Relaxed structures: amorphous SiO2/HfO2 with an oxide layer of 75% Gd and 25% Sc

Each slab has the added oxide between SiO2 below and HfO2 above. Learned potentials melted, quenched and relaxed it. DFT then relaxed only its middle, for up to 12 steps.

A slab (Gd6Hf24O108Sc2Si24), relaxed in r2SCAN:
164
Lattice="10.5 0 0 0 10.5 0 0 0 29" pbc="T T F"
O 7.549 8.555 5.097
O 10.416 8.448 5.234
O 9.002 6.321 5.279
O 5.518 10.246 5.442
O 6.22 2.295 5.629
Si 8.935 7.883 5.638
O 3.552 1.296 5.739
O 8.865 1.651 5.822
O 2.024 6.709 5.891
O 2.268 9.375 5.851
O 0.997 1.225 5.967
O 0.493 4.634 6.037
Si 5.123 1.172 6.119
O 8.237 4.099 6.089
Si 1.264 8.144 6.138
Si 6.49 9.203 6.176
Si 7.66 2.62 6.341
Si 9.44 5.14 6.307
Si 2.34 0.419 6.373
Si 10.136 1.412 6.792
Si 1.809 5.321 6.758
O 5.609 8.139 7.032
O 3.163 4.462 7.06
O 8.773 8.165 7.247
O 7.305 10.165 7.224
O 9.89 0.076 7.67
O 0.75 8.021 7.687
O 5.156 1.197 7.757
O 10.246 2.674 7.821
O 9.471 5.821 7.785
O 7.465 2.416 7.945
Si 8.641 9.618 7.949
O 2.434 0.303 7.983
O 1.423 5.681 8.31
O 5.323 3.706 8.457
Si 4.047 4.688 8.452
O 4.529 6.225 8.463
Si 0.167 6.698 8.483
Si 5.025 7.752 8.508
Si 6.013 2.256 8.654
O 3.753 8.69 8.924
Si 10.425 3.133 9.342
Si 2.88 10.01 9.351
O 6.261 7.847 9.533
O 8.42 9.389 9.529
O 3.282 4.445 9.813
O 1.374 2.662 9.877
O 10.478 6.945 10.027
O 9.405 3.976 10.135
O 5.924 1.926 10.227
O 3.924 0.311 10.28
O 1.565 9.871 10.335
Si 7.385 8.53 10.484
Si 2.466 3.495 10.775
Si 4.68 1.405 11.145
O 8.268 7.381 11.266
O 3.528 2.526 11.533
Si 9.855 7.179 11.497
O 6.684 9.39 11.608
O 1.729 4.46 11.8
Si 0.853 9.925 11.823
O 0.034 8.549 12.021
O 10.322 0.695 12.078
O 10.207 5.976 12.546
O 5.279 0.937 12.56
O 7.898 1.803 12.745
O 10.096 3.258 12.724
Si 0.504 4.583 12.869
Si 9.513 1.79 13.005
O 1.973 9.988 13.006
Si 6.484 1.509 13.53
O 6.289 6.505 13.632
Gd 6.499 8.68 13.609
O 5.791 2.862 14.13
O 1.252 4.513 14.299
O 8.633 8.491 14.424
O 6.787 0.289 14.547
Hf 6.236 4.835 14.529
O 9.731 1.541 14.633
O 8.195 4.47 14.724
O 4.336 8.814 14.767
Hf 2.695 9.895 14.813
Gd 2.949 3.388 15.002
O 4.268 5.093 15.161
O 2.483 1.241 15.511
Gd 8.673 6.703 15.722
Gd 8.621 10.258 15.742
Sc 9.173 3.226 15.866
O 1.791 8.498 15.858
Gd 3.739 7.032 15.954
O 6.666 5.649 16.331
O 10.108 5.069 16.393
O 7.791 1.82 16.666
O 7.418 8.556 16.681
O 2.228 3.659 17.107
Gd 1.463 1.476 17.589
O 10.415 10.18 17.608
O 2.246 6.669 17.736
O 10.158 7.228 17.725
O 2.754 10.084 17.733
O 10.262 3.022 17.784
Hf 0.902 5.019 17.833
O 5.093 3.317 17.874
O 4.91 6.937 17.92
Hf 1.306 8.591 17.955
O 5.622 10.382 18.123
Hf 6.537 1.788 18.209
Hf 6.216 5.098 18.151
Hf 6.485 8.437 18.372
O 7.559 3.736 18.651
O 7.441 6.533 18.81
O 2.836 1.622 19.311
O 8.072 1.368 19.399
Hf 3.95 10.3 19.384
Hf 9.26 3.061 19.488
Hf 3.827 3.318 19.504
O 2.577 4.925 19.548
Hf 3.599 6.726 19.515
Hf 9.228 7.094 19.471
O 8.083 8.844 19.452
Sc 9.447 10.358 19.509
O 10.194 5.1 19.647
O 2.683 8.5 19.559
O 5.136 5.123 19.924
O 0.118 8.581 19.905
O 0.091 1.57 19.963
O 5.267 1.682 19.966
O 5.165 8.574 19.98
O 4.067 3.344 21.58
O 9.319 3.348 21.57
O 4.068 6.841 21.579
O 9.319 6.84 21.569
O 4.072 10.341 21.578
O 9.322 10.34 21.569
O 1.347 3.336 21.771
O 6.593 3.34 21.775
O 1.347 6.836 21.774
O 6.595 6.839 21.775
O 1.349 10.337 21.768
O 6.596 10.339 21.77
Hf 0.237 1.585 22.053
Hf 5.484 1.588 22.063
Hf 0.233 5.087 22.056
Hf 5.481 5.09 22.065
Hf 0.236 8.585 22.054
Hf 5.485 8.59 22.063
Hf 2.817 3.335 23.164
Hf 8.071 3.339 23.157
Hf 2.818 6.835 23.164
Hf 8.072 6.837 23.158
Hf 2.819 10.335 23.161
Hf 8.073 10.338 23.155
O 4.114 1.589 23.535
O 9.366 1.591 23.523
O 4.112 5.09 23.538
O 9.365 5.091 23.531
O 4.114 8.588 23.535
O 9.367 8.588 23.526
O 1.672 1.584 23.585
O 6.927 1.588 23.585
O 1.671 5.084 23.587
O 6.925 5.089 23.588
O 1.672 8.587 23.585
O 6.926 8.59 23.586

A slab (Gd6Hf24O108Sc2Si24), relaxed in r2SCAN:
164
Lattice="10.5 0 0 0 10.5 0 0 0 29" pbc="T T F"
O 5.884 4.93 5.166
O 6.747 2.186 5.253
O 7.482 9.965 5.319
O 4.007 6.961 5.451
O 6.456 7.503 5.464
O 4.28 2.982 5.615
O 2.395 1.121 5.735
O 2.08 8.963 5.659
Si 5.82 3.424 5.822
O 1.711 3.65 5.819
O 1.597 6.34 5.788
Si 5.43 6.338 5.894
Si 7.099 0.85 6.119
Si 2.645 7.499 6.14
Si 7.484 8.54 6.13
O 9.919 5.189 6.238
O 8.898 7.745 6.177
Si 2.865 2.581 6.255
Si 1.023 4.974 6.43
Si 1.762 10.338 6.489
O 0.201 0.15 6.819
O 5.765 0.5 7.019
O 8.332 1.097 7.139
Si 9.241 6.435 7.067
O 6.34 3.605 7.363
O 5.428 6.012 7.509
O 2.886 7.628 7.745
O 7.07 8.876 7.679
O 7.943 5.783 7.759
Si 9.657 0.679 7.949
O 3.097 2.569 7.855
O 2.472 10.2 7.933
O 1.308 4.886 8.032
Si 6.574 5.019 8.146
O 10.321 6.966 8.189
Si 6.027 9.979 8.269
O 10.076 2.051 8.743
Si 3.154 8.936 8.667
O 4.735 9.194 8.797
Si 0.375 5.691 9.151
O 9.448 10.35 9.373
O 6.555 0.359 9.501
Si 3.104 2.662 9.477
O 9.889 4.469 9.657
O 6.534 4.889 9.713
Si 0.045 3.004 9.911
O 4.209 3.73 9.937
O 1.648 3.106 10.043
O 2.644 8.502 10.121
O 3.483 1.219 10.173
O 0.837 6.207 10.619
Si 5.594 4.045 10.747
Si 9.479 0.547 10.887
O 6.404 2.629 10.926
Si 6.521 1.036 10.966
O 9.962 2.112 11.134
O 7.96 0.541 11.581
Si 2.656 8.457 11.719
Si 3.738 0.877 11.77
O 5.319 0.479 11.893
O 10.316 10.211 11.946
O 5.413 4.937 12.017
Si 0.649 6.519 12.217
O 2.985 9.953 12.202
O 1.203 8.042 12.281
O 3.665 7.359 12.447
O 3.036 1.905 12.735
O 9.694 6.446 12.933
O 1.713 5.644 13.119
Gd 5.937 6.656 13.223
Gd 1.254 0.745 13.509
O 7.301 8.626 13.498
Sc 8.829 10.064 13.494
Si 2.995 6.47 13.757
O 7.462 5.335 14.088
O 9.947 1.521 14.215
Si 8.905 6.042 14.33
O 4.112 5.627 14.51
O 10.394 9.421 14.695
O 2.462 7.576 14.778
O 7.878 0.172 15.125
O 9.677 4.872 15.146
O 5.449 7.631 15.217
O 8.485 7.237 15.41
O 2.082 0.141 15.499
Hf 6.893 9.002 15.486
Hf 1.317 8.695 15.931
Gd 9.71 0.854 16.245
Gd 7.749 4.203 16.241
Gd 1.064 4.785 16.358
O 0.454 6.923 16.494
O 5.521 10.241 16.517
Hf 4.625 6.645 16.723
Sc 3.529 0.182 16.829
O 0.6 2.648 16.891
O 6.013 5.295 17.242
O 8.226 2.337 17.261
O 3.019 5.514 17.287
Hf 9.247 7.441 17.349
O 2.85 8.831 17.29
O 7.79 8.902 17.346
O 10.467 9.235 17.524
O 8.794 5.443 17.797
O 5.312 8.054 17.993
O 2.945 1.562 18.177
Hf 6.218 9.848 18.427
O 6.05 1.481 18.62
O 0.806 4.718 18.584
Hf 0.755 2.487 18.828
O 9.943 0.879 18.868
Hf 8.05 1.881 19.193
O 4.505 3.772 19.333
Hf 2.781 5.083 19.289
Hf 6.008 5.168 19.346
O 9.841 7.409 19.31
Gd 3.439 8.365 19.409
O 4.408 6.308 19.451
Hf 10.351 9.444 19.546
O 4.548 10.241 19.515
Hf 4.297 1.799 19.606
O 9.58 3.291 19.676
Hf 9.45 5.345 19.721
O 7.701 10.357 19.825
O 7.498 6.385 19.945
O 1.662 10.029 19.904
O 2.197 3.21 20.037
O 7.131 3.532 19.956
O 1.957 6.769 20.011
O 5.767 8.577 21.55
O 0.517 1.589 21.552
O 5.769 1.587 21.554
O 0.513 5.076 21.562
O 5.764 5.076 21.556
O 0.516 8.575 21.552
O 3.042 1.579 21.743
O 3.038 8.573 21.741
O 8.289 8.581 21.747
O 8.292 1.583 21.75
O 3.038 5.075 21.756
O 8.289 5.08 21.759
Hf 1.922 3.326 22.042
Hf 7.174 3.33 22.044
Hf 1.921 6.824 22.041
Hf 7.174 6.829 22.039
Hf 1.926 10.327 22.029
Hf 7.176 10.331 22.038
Hf 4.508 1.576 23.134
Hf 9.761 1.58 23.137
Hf 4.509 5.074 23.139
Hf 9.758 5.079 23.145
Hf 4.506 8.574 23.129
Hf 9.758 8.579 23.134
O 0.55 3.326 23.516
O 5.798 3.328 23.513
O 0.548 6.831 23.513
O 5.797 6.828 23.506
O 0.549 10.331 23.497
O 5.797 10.327 23.501
O 3.358 3.322 23.568
O 8.61 3.329 23.573
O 3.359 6.829 23.565
O 8.608 6.834 23.567
O 3.359 10.324 23.555
O 8.611 10.33 23.565

A slab (Gd6Hf24O108Sc2Si24), relaxed in r2SCAN:
164
Lattice="10.5 0 0 0 10.5 0 0 0 29" pbc="T T F"
O 0.84 8.941 5.146
O 9.098 7.178 5.389
O 3.725 9.862 5.41
O 5.346 7.885 5.465
O 6.382 10.398 5.6
O 1.665 0.791 5.713
O 8.989 4.465 5.651
O 8.192 1.866 5.806
O 4.191 5.452 5.842
O 2.261 3.598 5.878
O 6.791 5.821 5.866
Si 9.937 8.491 5.925
Si 2.143 9.735 5.851
Si 5.168 9.394 6.033
O 8.937 9.77 6.015
Si 8.383 5.905 6.135
Si 7.77 0.373 6.314
Si 5.375 6.476 6.264
Si 1.586 2.216 6.475
Si 9.028 3.075 6.503
O 0.037 2.566 6.681
Si 2.922 4.879 6.669
O 1.899 6.135 6.908
O 2.336 8.826 7.212
O 10.449 7.977 7.38
Si 1.474 7.513 7.688
O 5.347 9.317 7.662
O 8.534 5.994 7.761
O 7.542 0.557 7.91
O 2.355 1.893 7.862
O 5.153 6.781 7.861
O 8.458 3.424 8.001
O 3.437 4.273 8.1
Si 5.214 8.133 8.776
Si 2.932 2.97 8.915
Si 8.52 4.809 8.871
Si 7.189 10.211 9.249
O 1.608 7.401 9.288
O 6.708 8.609 9.44
O 9.892 5.129 9.64
O 4.184 2.299 9.76
O 7.23 4.816 9.838
O 4.122 8.171 9.877
O 6.122 0.548 10.101
O 1.849 3.287 10.116
O 8.54 10.15 10.155
O 10.397 1.653 10.518
O 0.493 9.483 10.532
Si 1.251 8.062 10.739
Si 4.799 1.207 10.799
Si 9.914 0.151 10.935
O 3.734 10.499 11.021
Si 9.943 5.634 11.174
Si 0.808 2.79 11.293
Si 3.965 8.908 11.345
Si 7.156 5.051 11.459
O 0.366 6.911 11.465
O 8.456 6.101 11.67
O 2.516 8.279 11.725
O 0.096 4.262 11.816
O 5.753 5.458 12.027
O 5.365 1.671 12.239
O 7.778 3.706 12.171
O 5.233 8.607 12.25
Gd 7.404 9.194 12.223
O 9.447 0.103 12.454
O 1.216 2.24 12.756
Si 5.749 1.29 13.817
Si 7.765 3.703 13.794
O 8.552 8.344 13.841
O 6.646 10.388 13.885
O 0.754 9.084 14.027
Sc 0.452 0.566 14.075
Gd 0.925 4.565 14.054
O 3.115 4.659 14.109
Gd 4.966 5.72 14.186
O 6.852 2.443 14.271
O 7.162 5.107 14.344
O 10.348 6.493 14.38
Si 10.091 8.099 14.446
O 9.193 3.48 14.557
O 4.449 1.365 14.695
O 9.285 0.426 15.234
Hf 7.743 9.587 15.62
O 1.454 1.155 15.706
Gd 3.312 2.908 15.709
Gd 8.381 6.27 15.821
O 6.623 7.803 15.837
O 5.129 4.329 15.918
O 1.121 4.006 16.041
O 9.567 8.302 16.035
Sc 8.622 2.12 16.087
O 7.016 0.834 16.358
O 7.536 3.183 17.52
O 9.857 5.831 17.509
O 2.195 9.636 17.647
Hf 1.099 0.861 17.665
O 4.905 2.42 17.727
O 7.246 6.021 17.745
O 4.732 6.223 17.67
O 7.495 9.322 17.707
O 4.928 9.589 17.728
O 9.957 2.273 17.798
O 2.24 2.631 17.798
Hf 5.802 4.395 17.776
O 2 6.022 17.803
Gd 0.726 7.897 17.815
Hf 0.833 4.367 17.976
Hf 5.961 7.789 17.986
Hf 5.982 0.726 18.073
O 10.145 10.104 18.321
Hf 8.542 2.81 19.246
O 4.504 4.351 19.346
Hf 8.631 5.994 19.253
Hf 3.37 6.138 19.262
Hf 8.641 9.399 19.325
Hf 3.398 9.558 19.271
Hf 3.488 2.55 19.356
O 9.708 7.705 19.387
O 7.501 0.885 19.54
O 9.816 4.319 19.491
O 4.534 7.862 19.502
O 4.574 0.784 19.621
O 1.989 0.869 19.669
O 2.018 4.308 19.748
O 7.231 4.333 19.743
O 7.204 7.778 19.709
O 2.034 7.886 19.732
O 3.16 2.585 21.381
O 8.409 2.596 21.373
O 3.162 6.091 21.38
O 8.412 6.082 21.373
O 3.158 9.587 21.381
O 8.406 9.584 21.372
O 0.634 2.589 21.567
O 5.882 2.589 21.568
O 0.637 6.09 21.572
O 5.885 6.088 21.566
O 0.632 9.589 21.567
O 5.881 9.589 21.568
Hf 1.751 0.839 21.863
Hf 6.998 0.839 21.856
Hf 1.754 4.339 21.863
Hf 7.005 4.338 21.858
Hf 1.753 7.84 21.865
Hf 7.001 7.839 21.855
Hf 4.42 2.587 22.963
Hf 9.667 2.588 22.957
Hf 4.422 6.087 22.961
Hf 9.666 6.086 22.959
Hf 4.416 9.587 22.964
Hf 9.665 9.587 22.956
O 3.125 0.837 23.335
O 8.375 0.84 23.321
O 3.131 4.34 23.333
O 8.378 4.34 23.334
O 3.128 7.84 23.337
O 8.376 7.836 23.325
O 0.315 0.838 23.385
O 5.568 0.838 23.388
O 0.319 4.337 23.387
O 5.572 4.338 23.386
O 0.317 7.84 23.388
O 5.57 7.837 23.384

A slab (Gd6Hf24O108Sc2Si24), relaxed in r2SCAN:
164
Lattice="10.5 0 0 0 10.5 0 0 0 29" pbc="T T F"
O 9.739 0.756 5.135
O 1.187 9.284 5.265
O 8.251 6.157 5.547
O 9.006 8.667 5.463
O 8.738 3.546 5.562
Si 10.173 9.781 5.721
O 2.245 6.961 5.922
O 3.973 8.956 5.864
O 6.047 0.08 5.98
Si 9.345 2.083 6.046
O 5.645 2.652 6.072
O 3.972 4.904 6.071
O 6.487 8.022 6.133
Si 2.411 8.58 6.137
Si 8.047 7.609 6.26
Si 8.325 4.835 6.484
Si 5.438 9.182 6.54
O 3.032 2.526 6.59
O 0.265 2.458 6.712
Si 4.377 3.445 6.703
Si 6.451 1.424 6.784
O 8.058 1.578 6.906
Si 2.793 5.747 6.85
Si 1.647 2.975 7.344
O 1.712 4.614 7.322
O 6.914 4.845 7.331
O 10.213 9.863 7.343
O 9.506 5.06 7.596
O 2.159 9.079 7.673
O 8.411 7.379 7.869
O 3.34 6.514 8.163
O 5.422 9.258 8.183
O 5.941 1.275 8.317
O 4.755 3.789 8.264
O 0.404 7.352 8.266
Si 0.667 8.96 8.286
Si 9.608 6.411 8.495
Si 6.05 4.673 8.712
O 1.731 2.239 8.774
Si 5.544 10.484 9.228
O 5.485 5.995 9.469
O 7.072 3.908 9.748
Si 3.931 6.488 9.679
O 0.515 9.479 9.807
O 9.385 6.057 10.014
O 4.171 0.018 10.088
Si 1.438 2.615 10.295
O 0.714 4.092 10.315
O 3.729 7.968 10.264
O 6.639 10.292 10.425
O 3.247 5.543 10.841
O 0.551 1.388 10.904
Si 10.189 5.127 11.05
Si 3.709 9.337 11.109
O 2.739 2.629 11.183
Si 7.685 3.451 11.167
Si 0.747 10.279 11.211
O 7.904 1.847 11.298
O 9.108 4.028 11.636
Si 6.795 0.731 11.734
O 2.279 9.827 11.677
O 5.443 1.646 12.103
O 0.048 5.934 12.339
O 6.726 3.978 12.353
O 4.765 9.049 12.368
Si 3.321 5.307 12.46
O 10.283 10.039 12.453
O 4.253 3.977 12.777
Si 5.557 3.069 12.962
O 7.176 0.075 13.149
Sc 2.464 2.7 13.086
O 4.013 6.61 13.118
O 2.057 4.728 13.306
Si 5.102 7.784 13.452
O 6.576 7.264 13.763
Gd 9.232 0.717 13.927
Gd 10.199 4.396 13.896
O 0.752 2.311 14.175
O 3.185 1.411 14.339
O 8.65 2.797 14.427
Gd 5.099 0.307 14.506
O 5.682 2.599 14.468
O 4.602 8.535 14.804
Sc 7.601 6.516 15.422
O 9.41 5.636 15.469
Hf 1.59 1.122 15.639
O 10.325 0.196 15.862
Gd 7.255 2.864 15.995
O 6.492 5.079 16.043
O 6.526 0.587 16.085
O 2.962 10.285 16.207
Gd 3.275 8.142 16.438
O 1.668 6.843 17.539
O 7.886 6.844 17.496
O 1.484 1.587 17.569
O 8.292 1.502 17.734
Gd 9.995 5.477 17.689
O 4.589 6.687 17.708
O 1.401 4.218 17.833
O 8.095 4.117 17.863
O 4.638 9.29 17.883
O 8.276 9.472 17.869
Hf 9.956 0.136 18.028
O 4.737 1.352 17.951
O 4.675 4.156 17.976
O 1.277 9.489 18.013
Hf 6.547 0.245 18.075
Hf 6.401 5.409 18.104
Hf 3.064 0.239 18.313
Hf 3.01 5.406 18.329
O 9.982 6.989 19.26
Hf 8.203 8.044 19.297
O 10.115 1.616 19.41
Hf 4.789 2.757 19.435
Hf 8.328 2.812 19.395
Hf 1.236 2.87 19.366
Hf 1.214 8.037 19.388
Hf 4.772 7.997 19.45
O 6.58 1.668 19.559
O 6.468 6.865 19.574
O 2.936 1.704 19.69
O 2.975 6.885 19.727
O 10.007 4.121 19.805
O 6.481 4.167 19.84
O 6.473 9.396 19.775
O 9.964 9.427 19.813
O 2.967 4.176 19.915
O 3.039 9.414 19.878
O 1.223 3 21.498
O 4.748 3.001 21.5
O 8.236 2.998 21.503
O 8.247 8.25 21.498
O 1.238 8.251 21.496
O 4.758 8.253 21.493
O 1.238 0.279 21.689
O 4.743 0.28 21.687
O 8.242 0.28 21.696
O 1.24 5.526 21.696
O 4.745 5.528 21.697
O 8.242 5.529 21.702
Hf 2.99 4.42 21.98
Hf 6.493 4.415 21.989
Hf 9.987 4.414 21.986
Hf 2.992 9.669 21.973
Hf 6.494 9.665 21.977
Hf 9.989 9.665 21.979
Hf 1.235 1.752 23.081
Hf 4.74 1.751 23.081
Hf 8.238 1.752 23.088
Hf 1.244 7.004 23.082
Hf 4.748 7.006 23.081
Hf 8.246 7.005 23.088
O 2.982 3.05 23.448
O 2.999 8.304 23.445
O 2.988 0.611 23.499
O 6.485 0.605 23.504
O 9.99 0.606 23.506
O 6.487 3.048 23.466
O 9.981 3.049 23.464
O 2.994 5.864 23.505
O 6.493 5.86 23.513
O 9.997 5.858 23.51
O 6.498 8.302 23.456
O 9.994 8.301 23.459

A slab (Gd6Hf24O108Sc2Si24), relaxed in r2SCAN:
164
Lattice="10.5 0 0 0 10.5 0 0 0 29" pbc="T T F"
O 8.508 2.124 5.314
O 8 7.351 5.324
O 0.157 7.94 5.281
O 2.84 7.321 5.364
O 0.565 1.267 5.468
O 5.411 6.386 5.529
O 2.162 9.77 5.478
O 5.884 2.443 5.553
O 3.276 1.653 5.684
O 7.429 4.682 5.682
O 9.048 9.944 5.679
Si 9.534 1 5.946
Si 1.643 8.293 5.861
Si 9.2 8.319 5.93
Si 7.337 3.072 5.987
Si 6.974 6.236 6
Si 1.981 0.748 6.093
Si 3.934 6.487 6.223
O 3.195 5.057 6.448
Si 4.66 1.943 6.503
O 4.979 0.571 7.318
O 9.583 1.3 7.55
O 9.196 7.953 7.533
O 1.437 8.235 7.458
O 7.467 2.858 7.595
O 4.41 3.12 7.592
O 7.012 6.582 7.601
O 1.915 0.639 7.739
Si 3.121 4.091 7.736
O 4.149 7.168 7.664
O 1.792 3.168 7.868
O 7.395 0.229 8.165
Si 8.22 1.629 8.353
Si 5.835 0.018 8.571
Si 8.152 7.243 8.561
O 0.667 5.975 8.673
Si 1.863 1.843 8.83
Si 1.073 7.557 8.866
O 3.429 5.06 9.05
O 5.279 9.114 9.062
Si 3.73 6.663 9.165
O 8.802 6.089 9.462
O 2.46 7.526 9.655
O 7.572 8.244 9.668
O 3.17 1.814 9.787
Si 10.196 5.396 9.848
O 5.606 1.001 9.868
O 0.712 1.55 9.885
O 8.229 1.9 9.92
O 9.824 3.841 9.858
O 0.079 8.21 9.976
O 4.656 7.16 10.414
Si 4.889 8.779 10.616
Si 4.263 1.116 10.78
Si 8.892 2.987 10.879
O 3.904 9.988 11.1
Si 7.331 7.736 11.2
O 0.365 5.707 11.287
O 10.02 10.29 11.266
Si 0.475 1.065 11.405
O 6.965 6.233 11.425
Si 10.206 8.723 11.479
O 6.116 8.74 11.741
O 9.906 2.184 11.89
O 8.733 8.122 11.947
O 7.993 3.661 12
O 4.433 1.977 12.116
O 1.663 0.92 12.475
Si 0.774 5.299 12.827
O 0.5 8.497 12.861
Gd 6.497 4.943 13.009
O 1.182 3.754 13.068
O 2.062 6.213 13.183
Gd 3.021 2.643 13.643
O 9.915 5.474 13.705
Gd 9.499 2.98 13.945
O 4.479 6.009 14.174
O 7.146 6.711 14.186
Gd 9.223 7.561 14.224
O 3.356 8.401 14.224
Gd 1.63 10.037 14.288
Si 3.028 6.791 14.354
O 10.018 0.853 14.618
Gd 5.737 8.237 14.643
O 7.478 3.998 14.851
O 7.768 9.258 15.092
O 4.295 3.431 15.278
O 2.729 1.276 15.381
O 0.214 8.961 15.738
O 2.179 6.592 15.764
O 10.36 3.431 15.882
Sc 5.478 5.054 16.008
Hf 9.213 10.251 16.047
Sc 8.692 4.863 16.214
O 9.627 6.651 16.24
O 5.001 7.154 16.441
Hf 3.565 2.451 16.971
Hf 0.841 7.297 17.011
O 7.111 5.755 17.165
O 2.088 3.696 17.636
O 4.965 4.005 17.619
O 9.588 1.004 17.662
Hf 0.198 2.717 17.673
O 8.696 9.123 17.71
O 2.223 8.701 17.81
O 5.765 9.22 17.793
O 9.032 3.835 17.913
Hf 7.295 7.642 18.068
Hf 4.17 7.889 18.122
O 4.463 1.186 18.204
O 1.698 1.263 18.223
O 0.605 6.058 18.565
O 3.401 6.201 18.8
O 5.722 6.936 19.139
O 8.625 6.87 19.2
Hf 2.027 10.165 19.243
Hf 5.689 0.081 19.303
O 7.333 1.117 19.275
Hf 2.096 4.84 19.319
Hf 5.454 4.954 19.323
Hf 8.841 10.347 19.317
Hf 9.108 5.053 19.445
O 0.315 3.747 19.801
O 3.864 9.293 19.781
O 0.261 9.509 19.797
O 3.809 3.876 19.943
O 7.255 4.232 19.873
O 7.289 9.11 19.866
O 2.045 5.132 21.491
O 5.543 5.139 21.488
O 9.044 5.133 21.486
O 2.046 10.38 21.489
O 5.544 10.388 21.486
O 9.041 10.383 21.487
O 2.043 2.603 21.682
O 5.543 2.611 21.68
O 9.044 2.606 21.682
O 2.043 7.853 21.684
O 5.543 7.861 21.687
O 9.044 7.856 21.677
Hf 0.295 3.72 21.972
Hf 3.793 3.723 21.971
Hf 7.294 3.724 21.969
Hf 0.294 8.969 21.969
Hf 3.792 8.972 21.974
Hf 7.294 8.974 21.97
Hf 2.043 1.134 23.074
Hf 5.543 1.137 23.07
Hf 9.042 1.135 23.072
Hf 2.043 6.383 23.075
Hf 5.543 6.387 23.075
Hf 9.043 6.386 23.069
O 0.293 5.09 23.443
O 3.794 5.091 23.446
O 7.294 5.092 23.443
O 0.292 10.339 23.44
O 3.794 10.341 23.447
O 7.293 10.342 23.445
O 0.293 2.281 23.501
O 3.792 2.283 23.498
O 7.292 2.284 23.495
O 0.29 7.532 23.498
O 3.791 7.533 23.502
O 7.296 7.534 23.497

A slab (Gd6Hf24O108Sc2Si24), relaxed in r2SCAN:
164
Lattice="10.5 0 0 0 10.5 0 0 0 29" pbc="T T F"
O 2.934 7.616 5.006
O 2.021 5.082 5.159
O 2.283 10.496 5.374
O 10.009 3.853 5.524
O 4.697 5.555 5.564
Si 3.159 6.142 5.689
O 1.854 2.555 5.779
O 7.084 4.106 5.78
Si 2.674 8.983 5.888
Si 1.091 3.98 5.957
O 6.705 0.15 6.138
O 4.266 1.364 6.345
O 9.384 10.019 6.334
Si 2.622 1.268 6.357
Si 8.585 3.684 6.371
Si 6.032 5.204 6.454
O 4.204 9.258 6.465
Si 5.177 0.056 6.744
O 8.49 2.088 6.715
O 6.965 6.523 6.707
O 1.292 8.655 6.719
Si 8.154 0.487 6.865
O 9.471 7.399 6.938
Si 10.236 8.835 7.13
O 2.877 6.383 7.277
O 1.141 4.42 7.524
O 8.774 4.814 7.551
Si 8.352 6.4 7.57
O 2.164 1.002 7.917
O 5.543 4.683 7.927
Si 2.068 5.465 8.34
O 5.476 10.496 8.307
O 8.065 0.122 8.444
O 10.206 9.215 8.711
O 8.139 6.807 9.103
O 3.235 4.802 9.234
Si 9.509 0.086 9.261
O 0.096 1.22 9.292
Si 4.829 5.098 9.323
O 1.05 6.193 9.383
Si 1.92 1.135 9.572
Si 4.997 0.283 9.805
O 5.076 6.648 9.778
O 3.622 1.063 9.884
O 6.123 1.33 10.415
O 5.357 4.054 10.432
O 1.755 2.506 10.496
O 5.017 9.306 10.531
O 1.738 10.271 10.639
Gd 8.359 7.866 10.846
O 8.953 10.223 10.799
O 9.91 4.593 10.917
Si 0.487 5.903 10.861
Si 5.006 7.745 11.022
Si 6.011 2.766 11.147
O 7.547 3.28 11.43
O 10.344 7.218 11.516
O 1.547 5.333 11.935
O 6.425 7.594 11.852
Sc 1.07 3.286 12.026
Si 8.662 4.306 11.975
O 3.816 7.339 12.002
Si 1.774 10.423 12.226
Si 9.329 0.066 12.348
O 0.307 0.754 12.533
O 5.105 2.489 12.454
O 8.194 5.733 12.511
O 2.915 0.864 12.974
O 9.521 3.329 13.087
O 2.756 3.481 13.149
O 9.144 9.119 13.065
O 8.269 1.003 13.151
O 1.761 9.149 13.212
Gd 3.349 5.727 13.305
Si 3.785 2.233 13.355
Sc 6.868 6.781 13.715
Gd 0.264 7.577 13.842
Si 8.51 2.377 14.062
O 5.397 5.595 14.185
O 7.268 3.267 14.376
O 6.519 8.73 14.468
O 4.244 2.196 14.867
O 1.818 6.252 14.896
O 8.67 6.943 15.101
Gd 8.651 9.726 15.247
O 9.124 1.639 15.402
O 0.216 9.163 15.418
Gd 2.287 10.261 15.356
Gd 5.527 3.79 15.604
O 1.47 1.63 15.695
Si 5.71 9.061 15.811
O 10.324 4.331 15.943
O 4.709 10.337 16.091
O 4.742 7.853 16.302
Hf 1.593 5.255 16.61
Hf 0.052 2.388 16.712
Hf 8.861 5.804 16.706
O 3.568 4.63 16.837
O 6.96 9.608 16.797
O 6.172 2.236 17.119
O 7.306 4.599 17.06
O 2.596 9.676 17.598
O 0.096 6.236 17.674
Hf 5.685 0.51 17.843
O 1.318 3.532 17.946
O 0.055 0.57 18.122
O 2.433 6.627 18.063
O 8.061 7.02 18.1
Hf 3.816 8.107 18.064
O 9.315 3.133 18.291
Hf 7.347 3.2 18.48
O 5.073 6.533 18.644
Hf 3.873 4.978 18.78
O 7.45 0.875 18.914
O 5.456 9.064 18.932
O 5.248 3.607 19.152
Hf 1.652 10.213 19.256
Hf 6.725 7.458 19.373
O 0.142 8.767 19.428
O 4.594 0.828 19.537
Hf 9.162 10.357 19.461
Hf 0.785 6.723 19.563
Hf 0.386 3.317 19.726
O 2.193 5.035 19.938
O 2.779 8.492 19.943
O 1.915 1.65 19.96
O 7.472 4.292 20.229
O 10.095 5.181 20.178
O 7.711 9.047 20.204
O 9.595 1.649 20.328
Hf 5.638 10.275 20.914
O 4.59 5.524 21.009
Hf 5.677 3.711 21.138
O 6.463 1.892 21.347
O 7.132 6.789 21.263
O 5.113 8.361 21.526
O 1.585 10.169 21.525
O 9.596 10.144 21.648
O 1.221 3.525 21.65
O 1.439 6.785 21.665
Hf 2.797 1.533 21.787
Hf 8.403 1.39 21.939
O 3.845 3.351 21.939
Hf 8.436 5.213 21.904
O 9.482 7.003 21.902
Hf 2.74 5.146 21.964
Hf 3.028 8.57 21.973
O 9.091 3.309 22.144
O 4.024 10.494 22.211
Hf 8.099 8.512 22.31
O 7.096 10.306 22.308
O 6.527 4.726 22.684
Hf 5.653 6.59 22.763
O 3.658 6.736 23.025
Hf 0.404 10.243 23.238
Hf 0.228 3.358 23.344
O 1.616 1.575 23.45
Hf 0.342 6.896 23.363
O 9.612 1.393 23.632
O 1.697 8.621 23.604
O 1.609 5 23.673
O 9.632 5.184 23.685
O 6.929 7.716 23.715
O 9.67 8.653 23.788
